Orthorhombic Ba4SrAu2S4O4 from first principles

Ba4SrAu2S4O4 was derived from Ba4SrAu2O8 (I4/mmm; itself a constructed crystal) by replacing 50% of the O by S in an ordered pattern.

Method
Our DFT code relaxed the cell in r2SCAN, with our DFT code's soft PAW datasets, plane waves to 500 eV, Gaussian smearing of 0.02 eV. That geometry also served for G0W0@r2SCAN (VASP).

Computing times, on virtual CPUs of a shared AMD EPYC server
Method | k-points | One run
r2SCAN (our DFT code) | 5×5×5 | 2.8 min on 1 CPU
TASK (VASP) | 5×5×5 | not given
HSE06 (our DFT code) | 3×3×3 | 1.8 min on 2 CPUs
Hartree-Fock (VASP) | 3×3×3 | not given
G0W0@r2SCAN (VASP) | 2×2×2 | not given
evGW@r2SCAN (VASP) | 2×2×2 | not given
One run is the wall time to compute the 15-atom cell from scratch, at fixed geometry with those k-points, plus any analysis of its bands, orbitals and charges, which differs between methods.

A machine-learned potential finds that this structure, once disturbed, distorts and gains at least 32 meV per atom. The G0W0@r2SCAN gap is rough, as its basis and k-mesh aren't fully converged. The formation energy's elemental references include the S8 molecule.

Structure
The crystal is orthorhombic (Immm). Its primitive cell in POSCAR format:
Ba4SrAu2S4O4
1.0
-4.4023 5.0926 3.8207
4.4023 -5.0926 3.8207
4.4023 5.0926 -3.8207
O S Sr Ba Au
4 4 1 4 2
Direct
0.5535 0.2562 0.2972
0.4465 0.7438 0.7028
0.959 0.2562 0.7028
0.041 0.7438 0.2972
0.2476 0.0141 0.7665
0.7524 0.9859 0.2335
0.2476 0.4811 0.2335
0.7524 0.5189 0.7665
0 0 0
0.2605 0.2837 0.5442
0.7395 0.7163 0.4558
0.2605 0.7163 0.9768
0.7395 0.2837 0.0232
0.754 0.254 0.5
0.246 0.746 0.5

Properties
Band gap (eV): r2SCAN gives 1.20, G0W0@r2SCAN gives 2.21
Formation energy (eV/atom): r2SCAN gives −1.748
Volume per atom (Å³): r2SCAN gives 22.84
Harmonic-mean electron mass (m_e): r2SCAN gives 0.386

In r2SCAN the valence edge is mainly S p. evGW@r2SCAN tends to overestimate gaps. The self-consistent evGW@r2SCAN in the program VASP gives a band gap of 2.58 eV. Hartree-Fock typically makes a semiconductor's gap 5.9 eV too wide. Hartree-Fock in the program VASP disagrees on the band gap, giving 8.18 eV. Local-orbital LDA in the program SIESTA disagrees on the band gap, giving 0.59 eV. r2SCAN+D4 in our DFT code has no result, as its dispersion term jumps near this geometry.

Stability
At 0 K, r2SCAN finds it unstable, with imaginary vibration at the zone centre (down to 68i cm⁻¹).